Relaxed structures from a DFT study of a vacancy of Hf in free-standing monolayer 1T-HfS2

They can include metastable forms and reference structures, such as a clean host or a free molecule. Learned potentials proposed many of the starting structures, and made any amorphous part.

A slab (Hf35S72, charge +1, net moment 1 μB), relaxed in HSE06:
107
Lattice="21.8967 0 0 -10.9484 18.9631 0 0 0 19" pbc="T T F"
S 19.896 1.154 7.545
S 16.359 1.064 7.858
S 0.161 4.292 7.905
S 18.205 4.263 7.857
S 7.31 16.678 7.903
S 12.759 1.049 8.041
S 14.601 4.211 8.02
S -1.83 7.409 7.981
S 1.879 7.402 8.02
S 16.419 7.387 8.041
S 3.663 10.526 8.036
S -0.017 10.559 8.018
S 5.476 13.634 8.02
S 1.795 13.698 8.018
S 3.615 16.843 7.981
S 9.078 1.055 8.121
S 3.754 4.236 8.066
S 7.303 4.203 8.143
S 10.95 4.208 8.094
S 5.516 7.374 8.074
S 9.141 7.364 8.117
S 12.779 7.375 8.094
S 7.319 10.498 8.073
S 10.96 10.535 8.143
S -3.685 10.572 8.058
S 14.573 10.572 8.121
S 9.156 13.591 8.063
S -1.879 13.726 8.07
S -0.051 16.867 8.059
S -5.547 13.768 8.153
S -3.749 16.881 8.153
S 5.318 1.013 8.292
S 12.729 13.85 8.292
S -7.491 16.965 8.385
S 1.404 1.057 8.693
S 10.734 17.224 8.702
Hf 18.323 0.001 9.026
Hf 20.107 3.094 9.024
Hf 16.472 3.131 9.369
Hf -3.615 6.298 9.425
Hf -0.016 6.35 9.382
Hf 1.804 9.505 9.442
Hf 3.618 12.647 9.442
Hf 5.441 15.801 9.381
Hf 3.686 18.944 9.425
Hf 10.948 0 9.502
Hf 12.805 3.142 9.481
Hf 1.955 3.389 9.503
Hf 10.978 6.303 9.539
Hf 14.629 6.301 9.481
Hf 3.697 6.405 9.501
Hf -5.475 9.481 9.502
Hf -1.839 9.501 9.45
Hf 5.473 9.481 9.502
Hf 7.249 12.557 9.501
Hf -3.683 12.661 9.523
Hf -0.031 12.659 9.465
Hf 8.991 15.574 9.499
Hf -1.858 15.821 9.523
Hf 1.8 15.804 9.451
Hf 7.261 0.019 9.578
Hf 5.506 3.162 9.621
Hf 9.147 3.159 9.553
Hf 7.329 6.315 9.561
Hf 9.143 9.457 9.561
Hf 12.786 9.461 9.553
Hf 10.962 12.612 9.62
Hf 14.562 12.664 9.578
Hf -5.526 15.832 9.633
Hf 3.574 -0.001 9.973
Hf -9.161 15.867 9.975
S 0.213 1.739 10.3
S 9.543 17.905 10.309
S 18.438 1.997 10.615
S -1.782 5.111 10.709
S 5.63 17.949 10.709
S 14.696 2.081 10.85
S 16.494 5.194 10.85
S 10.998 2.095 10.945
S 12.826 5.236 10.933
S 1.791 5.371 10.939
S -3.626 8.39 10.882
S -0.013 8.427 10.86
S 14.632 8.39 10.945
S 3.627 8.465 10.93
S -1.832 11.588 10.909
S 1.806 11.599 10.887
S 5.431 11.589 10.929
S 7.193 14.726 10.937
S -0.003 14.754 10.91
S 3.644 14.76 10.86
S 1.869 17.907 10.882
S 7.331 2.12 11.022
S 5.47 5.329 10.983
S 9.152 5.265 10.986
S 7.283 8.436 10.967
S 10.964 8.404 10.986
S -5.472 11.575 10.962
S 9.068 11.561 10.982
S 12.777 11.554 11.022
S -3.655 14.752 10.983
S -1.813 17.913 10.962
S 3.637 2.284 11.098
S -7.259 14.7 11.145
S 10.787 14.67 11.096
S -5.413 17.898 11.144
S -8.949 17.808 11.455

A slab (Hf35S72, charge +1, net moment 1 μB), relaxed in HSE06:
107
Lattice="21.8967 0 0 -10.9484 18.9631 0 0 0 19" pbc="T T F"
S 1.999 1.101 7.59
S 5.568 1.052 7.912
S -0.157 4.303 7.91
S 3.711 4.28 7.872
S -1.872 7.415 8.038
S 1.843 7.423 8.009
S -7.381 16.667 8
S -3.619 16.846 8.037
S 9.155 1.046 8.097
S 7.317 4.217 8.056
S 10.955 4.208 8.138
S 18.141 4.246 8.077
S 5.492 7.398 8.086
S 9.127 7.379 8.145
S 16.38 7.383 8.095
S -3.66 10.539 8.064
S 14.572 10.507 8.113
S 0.029 10.568 8.054
S 3.699 10.576 8.112
S -5.484 13.65 8.066
S -1.789 13.708 8.062
S 1.89 13.73 8.122
S 0.06 16.869 8.114
S 12.833 1.05 8.169
S 14.592 4.205 8.169
S 12.756 7.367 8.155
S 10.937 10.538 8.206
S 7.332 10.57 8.185
S 12.728 13.632 8.167
S 5.563 13.754 8.215
S 3.758 16.883 8.202
S 16.565 1.018 8.286
S 9.17 13.823 8.365
S 7.533 16.912 8.412
S 20.46 1.086 8.648
Hf 1.803 3.065 8.987
Hf 3.579 0.03 9.058
S 11.174 17.448 9.217
Hf 5.433 3.138 9.385
Hf 0.032 6.348 9.397
Hf -5.439 15.816 9.435
Hf 9.1 3.141 9.529
Hf -1.947 3.407 9.511
Hf 3.615 6.286 9.455
Hf 7.271 6.297 9.525
Hf -3.686 6.419 9.51
Hf -5.466 9.488 9.526
Hf -1.797 9.509 9.467
Hf 1.843 9.498 9.493
Hf -7.246 12.562 9.539
Hf -3.617 12.653 9.477
Hf 0.031 12.659 9.507
Hf -1.798 15.809 9.502
Hf -3.684 18.952 9.492
Hf 10.946 0.005 9.558
Hf 14.622 0.025 9.635
Hf 12.758 3.163 9.593
Hf 16.4 3.187 9.64
Hf 10.924 6.297 9.585
Hf 14.574 6.321 9.587
Hf 9.119 9.445 9.619
Hf 12.763 9.449 9.607
Hf 5.471 9.459 9.561
Hf 3.681 12.653 9.577
Hf 1.856 15.818 9.576
Hf 7.322 12.614 9.655
Hf 10.951 12.584 9.708
Hf -8.984 15.586 9.658
Hf 5.514 15.827 9.66
Hf 18.287 0.038 9.883
Hf 9.116 15.753 10.038
S -0.234 1.72 10.264
S 3.46 2.033 10.627
S 1.782 5.097 10.713
S -9.306 17.89 10.68
S -5.615 17.952 10.765
S 7.204 2.098 10.895
S 5.408 5.193 10.883
S 0.013 8.425 10.886
S 3.625 8.383 10.927
S -1.806 11.6 10.92
S -3.648 14.762 10.905
S -1.852 17.906 10.94
S 10.915 2.101 10.994
S 9.082 5.238 10.98
S 12.763 5.267 11.024
S 16.442 5.331 11.002
S -1.789 5.38 10.951
S 7.269 8.381 11.002
S 10.948 8.397 11.039
S 14.629 8.434 11.001
S -3.623 8.468 10.951
S 12.848 11.548 11.042
S -5.426 11.59 10.963
S 1.832 11.589 10.956
S 5.47 11.571 11.03
S -7.175 14.711 11.022
S 0.01 14.754 10.959
S 3.676 14.76 11.032
S 1.836 17.915 11.015
S 14.588 2.128 11.055
S 18.267 2.269 11.093
S 9.12 11.535 11.097
S 11.084 14.64 11.191
S 7.254 14.705 11.234
S 5.484 17.92 11.159
S 9.039 17.847 11.41

A slab (Hf35S72, net moment 2 μB), relaxed in HSE06:
107
Lattice="21.8967 0 0 -10.9484 18.9631 0 0 0 19" pbc="T T F"
S 19.934 1.038 7.668
S 18.212 4.246 7.823
S 16.321 1.052 7.88
S 0.142 4.266 7.902
S 7.311 16.723 7.917
S 12.724 1.045 8.04
S 14.569 4.219 7.976
S -1.82 7.405 7.958
S 1.88 7.396 8.012
S 16.421 7.384 7.995
S 3.671 10.54 8.037
S -3.662 10.571 8.041
S -0.002 10.56 8.018
S 1.808 13.703 8.037
S 5.485 13.66 8.025
S 3.612 16.842 7.997
S 9.064 1.046 8.132
S 3.737 4.215 8.066
S 7.288 4.201 8.137
S 10.924 4.211 8.072
S 5.508 7.383 8.066
S 9.124 7.377 8.092
S 12.761 7.384 8.05
S 7.322 10.537 8.066
S 10.954 10.554 8.109
S 14.587 10.562 8.08
S -1.855 13.725 8.088
S 9.169 13.663 8.07
S -5.505 13.761 8.15
S -0.046 16.861 8.083
S 12.759 13.784 8.222
S 11.021 16.768 8.213
S -3.72 16.87 8.179
S 5.322 0.998 8.296
S -7.379 16.957 8.363
S 1.37 1.006 8.694
Hf 20.076 3.068 9.029
Hf 18.304 0.005 9.121
Hf 16.445 3.133 9.325
Hf -3.625 6.293 9.383
Hf -0.021 6.326 9.366
Hf 14.621 6.307 9.429
Hf -1.83 9.487 9.439
Hf 1.813 9.499 9.439
Hf 5.461 15.819 9.398
Hf 3.673 18.957 9.427
Hf 10.944 0 9.519
Hf 12.784 3.149 9.456
Hf 9.131 3.159 9.544
Hf 1.931 3.343 9.494
Hf 7.32 6.32 9.544
Hf 10.967 6.316 9.505
Hf 3.692 6.394 9.491
Hf -5.473 9.479 9.463
Hf 5.488 9.505 9.493
Hf 9.142 9.481 9.529
Hf 12.786 9.474 9.507
Hf -3.665 12.646 9.527
Hf 7.294 12.635 9.494
Hf -0.015 12.656 9.48
Hf 3.638 12.657 9.458
Hf 9.091 15.749 9.491
Hf 1.81 15.81 9.478
Hf 7.261 0.007 9.599
Hf 5.49 3.144 9.618
Hf 10.968 12.642 9.589
Hf 14.579 12.662 9.554
Hf -1.849 15.816 9.555
Hf -5.508 15.81 9.663
Hf -9.145 15.861 9.878
Hf -7.382 18.919 9.971
S 0.189 1.688 10.295
S 18.371 2.088 10.631
S -1.797 5.111 10.692
S 14.668 2.112 10.834
S 16.47 5.215 10.805
S -0.007 8.411 10.847
S 5.55 17.94 10.766
S 9.031 17.938 10.754
S 10.986 2.115 10.941
S 1.783 5.346 10.919
S 12.814 5.256 10.896
S -3.627 8.372 10.85
S 7.292 8.449 10.949
S 10.964 8.418 10.949
S 14.626 8.392 10.9
S 3.638 8.461 10.917
S -5.458 11.542 10.942
S -1.816 11.565 10.911
S 1.824 11.588 10.893
S 5.463 11.609 10.921
S 0.013 14.742 10.934
S 3.66 14.763 10.878
S 7.249 14.774 10.916
S 1.852 17.915 10.903
S 7.324 2.127 11.026
S 5.465 5.328 10.971
S 9.146 5.279 10.966
S 9.087 11.582 10.962
S 12.781 11.552 10.986
S -3.63 14.725 11.009
S -1.814 17.914 10.988
S 3.626 2.26 11.088
S -7.248 14.657 11.106
S 10.823 14.697 11.07
S -5.42 17.894 11.165
S -9.059 17.784 11.332

A slab (Hf35S72), relaxed in HSE06:
107
Lattice="21.8967 0 0 -10.9484 18.9631 0 0 0 19" pbc="T T F"
S 19.917 1.149 7.425
S 16.335 1.053 7.764
S 18.209 4.294 7.771
S 7.325 16.64 7.835
S 14.586 4.222 7.942
S 0.205 4.302 7.856
S -1.821 7.43 7.945
S 3.6 16.828 7.931
S 12.735 1.041 7.996
S 1.893 7.407 8.003
S 16.419 7.413 8
S 3.664 10.523 8.016
S -0.02 10.568 8.011
S 5.478 13.619 7.985
S 1.783 13.695 8.004
S 9.054 1.045 8.137
S 3.771 4.228 8.083
S 10.932 4.208 8.062
S 5.517 7.37 8.066
S 9.132 7.366 8.1
S 12.771 7.39 8.059
S 7.322 10.495 8.055
S -3.685 10.596 8.066
S 10.963 10.551 8.143
S 14.575 10.599 8.13
S 9.173 13.582 8.061
S -1.892 13.735 8.102
S -0.074 16.859 8.062
S 7.289 4.193 8.157
S -5.548 13.797 8.219
S -3.773 16.874 8.222
S 5.293 0.997 8.376
S 12.735 13.885 8.363
S -7.502 16.979 8.516
S 1.439 1.05 8.734
S 10.761 17.196 8.72
Hf 18.358 0.009 8.872
Hf 20.121 3.061 8.883
Hf 16.484 3.126 9.248
Hf -0.02 6.341 9.344
Hf 5.447 15.811 9.324
Hf 12.81 3.137 9.418
Hf -3.609 6.288 9.367
Hf 14.637 6.302 9.419
Hf -1.841 9.499 9.443
Hf 1.802 9.505 9.425
Hf 3.618 12.652 9.415
Hf 1.802 15.81 9.433
Hf 3.699 18.946 9.357
Hf 10.948 0.001 9.491
Hf 9.146 3.155 9.546
Hf 1.955 3.387 9.509
Hf 10.982 6.303 9.504
Hf 3.697 6.404 9.5
Hf -5.474 9.483 9.492
Hf 5.474 9.482 9.484
Hf 9.147 9.46 9.547
Hf 12.789 9.467 9.537
Hf 7.251 12.561 9.479
Hf -0.034 12.662 9.47
Hf 8.993 15.578 9.483
Hf 7.249 0.019 9.632
Hf 7.33 6.313 9.557
Hf 10.968 12.625 9.644
Hf -3.689 12.663 9.565
Hf 14.557 12.678 9.623
Hf -1.862 15.828 9.565
Hf 5.5 3.153 9.662
Hf -5.536 15.839 9.747
Hf -9.173 15.904 10.116
Hf -7.41 18.955 10.126
S 0.19 1.768 10.276
S 9.511 17.913 10.262
S 18.449 1.987 10.483
S -1.786 5.085 10.63
S 5.652 17.965 10.616
S 14.717 2.091 10.767
S 16.493 5.172 10.771
S -0.012 8.418 10.837
S 3.656 14.768 10.823
S 1.891 17.917 10.847
S 11.02 2.107 10.919
S 12.836 5.232 10.878
S 1.778 5.388 10.926
S -3.626 8.37 10.855
S 14.631 8.37 10.916
S 3.628 8.473 10.918
S -1.82 11.576 10.92
S 1.816 11.598 10.873
S 5.429 11.592 10.907
S 7.174 14.732 10.903
S 0.017 14.754 10.916
S 5.472 5.35 10.993
S 9.164 5.272 10.971
S 7.283 8.442 10.954
S 10.965 8.396 10.964
S 12.768 11.532 11.041
S -5.469 11.552 10.985
S 9.052 11.554 10.976
S -3.635 14.741 11.045
S -1.786 17.923 10.988
S 7.35 2.139 11.053
S 10.742 14.66 11.137
S 3.626 2.328 11.157
S -7.26 14.669 11.224
S -5.384 17.913 11.23
S -8.967 17.815 11.575

A slab (Hf35S72, charge -1, net moment 1 μB), relaxed in HSE06:
107
Lattice="21.8967 0 0 -10.9484 18.9631 0 0 0 19" pbc="T T F"
S 19.905 1.154 7.446
S 16.329 1.054 7.791
S 18.203 4.295 7.794
S 0.195 4.306 7.872
S 7.311 16.646 7.85
S 12.741 1.041 8.018
S 14.587 4.219 7.969
S -1.822 7.426 7.96
S 1.884 7.411 8.022
S 16.419 7.406 8.017
S 3.655 10.528 8.039
S -0.016 10.564 8.02
S 5.467 13.623 8.007
S 1.789 13.694 8.017
S 3.601 16.829 7.952
S 9.063 1.046 8.128
S 3.762 4.231 8.079
S 10.938 4.207 8.068
S 5.511 7.373 8.061
S 9.133 7.364 8.101
S 12.773 7.382 8.064
S 7.314 10.495 8.051
S 10.963 10.546 8.137
S -3.682 10.588 8.067
S 14.575 10.589 8.12
S 9.164 13.577 8.051
S -1.885 13.731 8.098
S -0.065 16.859 8.068
S 7.289 4.192 8.15
S -5.544 13.788 8.195
S -3.765 16.872 8.199
S 12.733 13.881 8.344
S 5.292 0.998 8.357
S -7.502 16.976 8.49
S 1.438 1.059 8.733
S 10.758 17.191 8.719
Hf 18.351 0.009 8.901
Hf 20.115 3.066 8.908
Hf 16.479 3.128 9.283
Hf 12.804 3.139 9.445
Hf -3.61 6.292 9.391
Hf -0.018 6.345 9.37
Hf 14.631 6.304 9.443
Hf 3.623 12.645 9.446
Hf 5.445 15.806 9.352
Hf 3.695 18.943 9.388
Hf 10.948 0 9.5
Hf 9.145 3.16 9.547
Hf 1.956 3.395 9.52
Hf 10.975 6.305 9.516
Hf 3.701 6.411 9.509
Hf -5.475 9.481 9.496
Hf -1.837 9.501 9.455
Hf 1.808 9.503 9.453
Hf 5.474 9.481 9.498
Hf 9.139 9.459 9.543
Hf 12.783 9.462 9.539
Hf 7.246 12.551 9.487
Hf -0.028 12.658 9.48
Hf 8.988 15.569 9.477
Hf 1.802 15.802 9.453
Hf 7.252 0.02 9.613
Hf 7.324 6.317 9.552
Hf 10.964 12.618 9.628
Hf -3.684 12.659 9.552
Hf 14.557 12.671 9.604
Hf -1.858 15.823 9.554
Hf 5.5 3.156 9.65
Hf -5.533 15.835 9.716
Hf -9.17 15.896 10.092
Hf -7.404 18.954 10.101
S 0.19 1.77 10.279
S 9.51 17.903 10.266
S 18.448 1.988 10.511
S 5.655 17.964 10.644
S -1.787 5.083 10.653
S 14.712 2.091 10.801
S 16.491 5.176 10.802
S 3.657 14.769 10.849
S 11.013 2.104 10.931
S 12.832 5.233 10.899
S 1.783 5.386 10.947
S -3.629 8.375 10.874
S -0.017 8.417 10.859
S 14.63 8.375 10.927
S 3.632 8.468 10.945
S -1.827 11.579 10.931
S 1.813 11.598 10.895
S 5.436 11.589 10.936
S 7.185 14.73 10.919
S 0.009 14.754 10.931
S 1.884 17.916 10.873
S 7.346 2.133 11.048
S 5.479 5.341 10.992
S 9.158 5.27 10.981
S 7.292 8.435 10.958
S 10.963 8.399 10.975
S 12.769 11.535 11.036
S -5.472 11.555 10.977
S 9.063 11.55 10.975
S -3.64 14.742 11.028
S -1.794 17.921 10.982
S 3.635 2.316 11.149
S 10.751 14.655 11.126
S -7.255 14.666 11.203
S -5.382 17.907 11.21
S -8.959 17.81 11.554

A slab (Hf35S72, charge -1, net moment 1 μB), relaxed in HSE06:
107
Lattice="21.8967 0 0 -10.9484 18.9631 0 0 0 19" pbc="T T F"
S 19.882 1.12 7.546
S 16.329 1.048 7.843
S 18.199 4.288 7.811
S 0.162 4.283 7.891
S 7.31 16.699 7.892
S 12.725 1.042 8.013
S 14.569 4.229 7.96
S -1.825 7.418 7.975
S 1.877 7.399 8.025
S 16.418 7.404 8.017
S 3.659 10.53 8.047
S -0.012 10.557 8.041
S 5.473 13.644 8.025
S 1.798 13.687 8.042
S 3.615 16.821 7.981
S 9.062 1.042 8.123
S 3.738 4.21 8.077
S 7.283 4.195 8.138
S 10.924 4.212 8.062
S 5.499 7.369 8.074
S 9.122 7.369 8.094
S 12.762 7.39 8.062
S 7.309 10.51 8.074
S 10.957 10.545 8.125
S -3.673 10.578 8.078
S 14.585 10.574 8.124
S 9.15 13.623 8.087
S -1.87 13.717 8.112
S -0.055 16.849 8.076
S -5.519 13.764 8.2
S -3.737 16.857 8.2
S 5.317 0.996 8.32
S 12.766 13.802 8.279
S 10.985 16.859 8.348
S -7.399 16.966 8.419
S 1.382 1.006 8.715
Hf 20.085 3.045 8.963
Hf 7.412 18.952 9.064
Hf 16.462 3.121 9.287
Hf 12.794 3.141 9.433
Hf -3.624 6.284 9.401
Hf -0.029 6.321 9.378
Hf 14.623 6.305 9.434
Hf 5.487 15.811 9.407
Hf 3.694 18.945 9.387
Hf 9.135 3.154 9.534
Hf 1.927 3.341 9.506
Hf 7.316 6.315 9.545
Hf 10.968 6.315 9.504
Hf 3.69 6.392 9.503
Hf -1.837 9.488 9.469
Hf 1.81 9.494 9.46
Hf 5.49 9.511 9.502
Hf 9.132 9.483 9.533
Hf 12.779 9.481 9.536
Hf 16.416 9.48 9.503
Hf -0.017 12.656 9.498
Hf 3.645 12.651 9.469
Hf 7.305 12.654 9.502
Hf 1.82 15.808 9.465
Hf 9.119 15.795 9.501
Hf 0 18.958 9.498
Hf 7.253 0.004 9.601
Hf 5.487 3.136 9.628
Hf -3.678 12.651 9.569
Hf 10.948 12.657 9.594
Hf 14.559 12.673 9.616
Hf -1.853 15.817 9.566
Hf -5.53 15.817 9.715
Hf 12.705 15.897 9.934
Hf -7.407 18.918 10.04
S 0.177 1.699 10.292
S 18.391 2.075 10.581
S -1.799 5.103 10.684
S 9.104 17.944 10.654
S 5.57 17.958 10.722
S 14.679 2.103 10.801
S 16.465 5.193 10.801
S 10.996 2.108 10.924
S 12.814 5.24 10.89
S 1.775 5.346 10.932
S -3.631 8.37 10.879
S -0.011 8.407 10.867
S 3.631 8.449 10.932
S 14.618 8.377 10.925
S -1.816 11.567 10.941
S 1.819 11.587 10.909
S 5.446 11.586 10.929
S 0.017 14.749 10.939
S 7.221 14.737 10.915
S 3.653 14.763 10.876
S 1.863 17.919 10.877
S 7.336 2.128 11.029
S 5.468 5.326 10.981
S 9.148 5.268 10.963
S 7.289 8.435 10.957
S 10.954 8.402 10.959
S -5.461 11.541 10.989
S 12.759 11.541 11.02
S 9.079 11.563 10.977
S -3.623 14.732 11.041
S -1.798 17.92 10.984
S 3.627 2.281 11.117
S 10.806 14.681 11.108
S -7.259 14.666 11.158
S -5.387 17.905 11.19
S -8.973 17.779 11.454

A slab (Hf35S72, charge -2), relaxed in HSE06:
107
Lattice="21.8967 0 0 -10.9484 18.9631 0 0 0 19" pbc="T T F"
S 19.841 1.095 7.692
S 16.355 1.048 7.937
S 0.127 4.287 7.928
S 18.198 4.283 7.885
S 12.725 1.053 8.018
S 14.58 4.229 7.999
S -1.83 7.408 8.02
S 1.864 7.4 8.046
S 5.468 13.673 8.049
S 3.627 16.821 8.012
S 7.294 16.775 7.973
S 9.077 1.049 8.087
S 3.724 4.221 8.057
S 7.289 4.209 8.105
S 10.934 4.218 8.055
S 5.494 7.377 8.068
S 9.125 7.372 8.079
S 12.774 7.383 8.066
S 16.43 7.389 8.052
S -0.01 10.55 8.06
S 3.656 10.54 8.06
S 7.304 10.519 8.068
S 10.961 10.531 8.093
S 14.606 10.546 8.113
S -3.66 10.558 8.087
S 9.13 13.649 8.075
S -1.853 13.704 8.1
S 1.808 13.688 8.059
S 11.017 16.69 8.112
S -0.037 16.846 8.065
S -3.708 16.85 8.144
S 5.337 1.014 8.244
S -5.496 13.735 8.157
S 12.803 13.701 8.172
S -7.33 16.981 8.286
S 1.359 1.021 8.686
Hf 20.079 3.021 9.046
Hf 7.429 18.926 9.337
Hf 12.792 3.143 9.449
Hf 16.459 3.107 9.353
Hf -0.033 6.315 9.424
Hf 3.696 18.95 9.403
Hf 7.247 -0.001 9.538
Hf 9.132 3.154 9.504
Hf 1.926 3.335 9.503
Hf -3.624 6.276 9.464
Hf 7.317 6.321 9.528
Hf 10.968 6.323 9.496
Hf 14.625 6.305 9.464
Hf 3.693 6.396 9.502
Hf -1.834 9.485 9.5
Hf 1.816 9.496 9.478
Hf 5.502 9.53 9.503
Hf 9.135 9.5 9.511
Hf 12.78 9.493 9.523
Hf 16.416 9.479 9.519
Hf -0.008 12.66 9.509
Hf 3.659 12.661 9.494
Hf 7.332 12.7 9.502
Hf 10.942 12.686 9.529
Hf -1.853 15.818 9.54
Hf 1.831 15.815 9.481
Hf 5.515 15.819 9.473
Hf 9.192 15.922 9.5
Hf 0.001 18.956 9.484
Hf 5.485 3.13 9.579
Hf -3.674 12.65 9.555
Hf 14.564 12.676 9.599
Hf -5.539 15.807 9.648
Hf 12.675 15.897 9.662
Hf -7.423 18.899 9.955
S 0.204 1.686 10.315
S 18.372 2.142 10.715
S 14.643 2.108 10.845
S -1.79 5.128 10.758
S 5.464 17.939 10.83
S 10.974 2.109 10.917
S 12.794 5.247 10.905
S 16.447 5.213 10.859
S 1.793 5.335 10.947
S 9.142 5.266 10.945
S -3.63 8.384 10.917
S -0.001 8.416 10.899
S 3.642 8.446 10.937
S 7.3 8.436 10.945
S 10.95 8.41 10.946
S 14.607 8.391 10.939
S 1.822 11.589 10.926
S 5.459 11.585 10.937
S 7.256 14.732 10.926
S 0.007 14.755 10.939
S 3.64 14.759 10.911
S 1.83 17.922 10.89
S 8.945 17.886 10.887
S 7.33 2.119 10.984
S 5.476 5.313 10.959
S -5.451 11.548 10.985
S -1.815 11.578 10.95
S 9.107 11.573 10.954
S 12.754 11.553 10.991
S -3.628 14.742 11.004
S 10.881 14.706 11.028
S -1.816 17.924 10.951
S 3.649 2.252 11.074
S -7.271 14.689 11.065
S -5.39 17.901 11.117
S -8.972 17.73 11.308

A slab (Hf35S72, charge +2), relaxed in rev-vdW-DF2:
107
Lattice="21.7761 0 0 -10.888 18.8586 0 0 0 19" pbc="T T F"
S 1.956 1.008 7.693
S 3.718 4.24 7.833
S -0.124 4.301 7.8
S -1.876 7.4 7.944
S 1.849 7.392 7.924
S 5.527 1.023 7.975
S 17.995 4.245 7.976
S 5.479 7.345 8.038
S 16.258 7.362 8.043
S -3.671 10.512 8.023
S 0.018 10.532 7.984
S -1.808 13.657 8.049
S 9.096 1.028 8.132
S 7.288 4.175 8.06
S 10.895 4.169 8.146
S 14.5 4.171 8.145
S 9.087 7.324 8.138
S 12.673 7.324 8.147
S 3.684 10.518 8.052
S 7.304 10.477 8.147
S 14.46 10.469 8.114
S -5.498 13.613 8.099
S 1.87 13.668 8.084
S -3.642 16.766 8.087
S 0.043 16.784 8.12
S 12.777 1.033 8.179
S 16.477 1.01 8.212
S 10.878 10.481 8.227
S 5.539 13.661 8.183
S -7.465 16.578 8.185
S 3.731 16.799 8.182
S 12.634 13.639 8.304
S 9.134 13.678 8.364
S 7.53 16.756 8.407
S 20.398 1.09 8.578
Hf 1.803 3.076 8.968
Hf 3.579 0.056 9.194
Hf 0.029 6.341 9.305
Hf 5.412 3.136 9.418
Hf -1.937 3.445 9.366
Hf 3.589 6.25 9.409
Hf -3.672 6.411 9.434
Hf -1.797 9.473 9.405
Hf 1.821 9.452 9.428
Hf 7.233 6.253 9.525
Hf -5.444 9.445 9.508
Hf 5.42 9.373 9.531
Hf -3.616 12.59 9.483
Hf 0.014 12.591 9.476
Hf 3.642 12.573 9.538
Hf -5.418 15.739 9.51
Hf -1.798 15.722 9.529
Hf 10.88 0.008 9.591
Hf 9.058 3.121 9.569
Hf 12.697 3.142 9.614
Hf 16.319 3.196 9.62
Hf 10.865 6.245 9.606
Hf 14.489 6.286 9.571
Hf 9.068 9.359 9.643
Hf 12.691 9.375 9.635
Hf 7.242 12.452 9.637
Hf 14.55 12.488 9.572
Hf 1.832 15.722 9.573
Hf 5.454 15.731 9.62
Hf -3.663 18.855 9.585
Hf 14.531 0.021 9.668
Hf 18.171 0.086 9.73
Hf 10.897 12.459 9.789
Hf -8.94 15.496 9.942
S 11.042 17.684 9.854
Hf 8.965 15.478 10.049
S -0.227 1.82 10.247
S 3.429 2.097 10.69
S 1.748 5.096 10.68
S 0.002 8.38 10.832
S 5.357 5.19 10.895
S -1.78 5.354 10.869
S 3.579 8.333 10.899
S -3.594 8.42 10.918
S -1.798 11.528 10.908
S 1.811 11.514 10.93
S -5.564 17.853 10.893
S 7.163 2.11 10.962
S 10.869 2.088 11.042
S 18.214 2.243 11.017
S 9.027 5.213 11.017
S 12.711 5.236 11.049
S 16.38 5.306 10.981
S 7.202 8.323 11.014
S 14.565 8.373 11.016
S -5.395 11.515 10.99
S 5.408 11.481 11.027
S -3.634 14.671 10.96
S 0.011 14.659 10.976
S 3.66 14.667 11.028
S -1.822 17.799 11.004
S 14.546 2.119 11.07
S 10.884 8.333 11.079
S 9.027 11.432 11.141
S 12.78 11.449 11.116
S -9.031 17.798 11.088
S 1.852 17.804 11.05
S 5.555 17.841 11.13
S -7.115 14.578 11.175
S 9.397 17.727 11.215
S 10.942 14.521 11.307
S 7.155 14.563 11.273

A slab (Hf35S72, charge +1, net moment 1 μB), relaxed in rev-vdW-DF2:
107
Lattice="21.7761 0 0 -10.888 18.8586 0 0 0 19" pbc="T T F"
S 19.798 1.14 7.364
S 16.212 1.07 7.729
S 18.066 4.283 7.728
S 0.215 4.236 7.836
S 7.327 16.553 7.838
S 14.477 4.213 7.947
S -1.823 7.381 7.9
S 3.585 16.746 7.902
S 12.658 1.05 7.995
S 1.894 7.35 7.967
S 16.307 7.371 7.995
S -3.674 10.529 8.035
S -0.016 10.501 7.965
S 3.662 10.458 7.993
S 5.468 13.542 7.969
S 1.785 13.621 7.966
S -0.068 16.774 8.035
S 9.001 1.048 8.138
S 3.742 4.18 8.085
S 10.858 4.196 8.088
S 5.499 7.321 8.068
S 9.08 7.33 8.138
S 12.683 7.357 8.089
S 7.297 10.435 8.069
S 14.48 10.538 8.141
S 9.139 13.526 8.086
S -1.879 13.656 8.061
S 7.238 4.168 8.179
S 10.897 10.505 8.181
S -5.522 13.718 8.205
S -3.755 16.779 8.203
S 5.25 0.979 8.396
S 12.665 13.819 8.398
S -7.467 16.881 8.531
S 1.394 0.945 8.749
S 10.766 17.177 8.749
Hf 18.215 0.041 8.82
Hf 19.959 3.063 8.819
Hf 16.363 3.124 9.246
Hf -0.034 6.315 9.296
Hf 5.404 15.729 9.298
Hf -3.603 6.26 9.363
Hf -1.833 9.447 9.413
Hf 1.79 9.453 9.395
Hf -0.03 12.589 9.436
Hf 3.596 12.581 9.397
Hf 1.791 15.72 9.414
Hf 3.666 18.847 9.364
Hf 10.889 -0.001 9.498
Hf 12.728 3.123 9.452
Hf 1.945 3.369 9.501
Hf 14.547 6.273 9.453
Hf 3.682 6.378 9.498
Hf -5.444 9.428 9.5
Hf 5.444 9.429 9.5
Hf 7.206 12.479 9.499
Hf -3.658 12.584 9.546
Hf 8.945 15.487 9.502
Hf -1.839 15.734 9.544
Hf 7.224 0.009 9.636
Hf 9.098 3.136 9.584
Hf 7.292 6.276 9.604
Hf 10.918 6.268 9.563
Hf 9.098 9.404 9.607
Hf 12.721 9.41 9.587
Hf 14.493 12.597 9.64
Hf 5.485 3.127 9.703
Hf 10.923 12.542 9.705
Hf -5.474 15.734 9.756
S 0.122 1.679 10.246
Hf -9.07 15.794 10.181
S 9.496 17.912 10.247
Hf -7.326 18.816 10.18
S 18.354 1.976 10.47
S -1.776 5.037 10.604
S 5.637 17.878 10.605
S 14.641 2.078 10.796
S 16.409 5.14 10.796
S -0.009 8.352 10.82
S 3.65 14.689 10.822
S 12.767 5.2 10.937
S 1.751 5.333 10.914
S -3.591 8.319 10.86
S 3.591 8.422 10.931
S -1.795 11.501 10.91
S 1.807 11.527 10.863
S 5.39 11.536 10.932
S 0.029 14.662 10.91
S 7.146 14.675 10.915
S 1.886 17.809 10.86
S 10.956 2.082 10.962
S 9.103 5.236 11.034
S 5.418 5.315 11.03
S 14.562 8.327 10.965
S 7.225 8.399 11.008
S 10.904 8.355 11.035
S -5.417 11.485 11.005
S 8.993 11.507 11.033
S -1.769 17.807 11.003
S 7.304 2.111 11.098
S 12.712 11.476 11.102
S -3.588 14.644 11.052
S 3.561 2.304 11.165
S 10.674 14.62 11.167
S -7.178 14.574 11.274
S -5.323 17.787 11.272
S -8.912 17.717 11.636
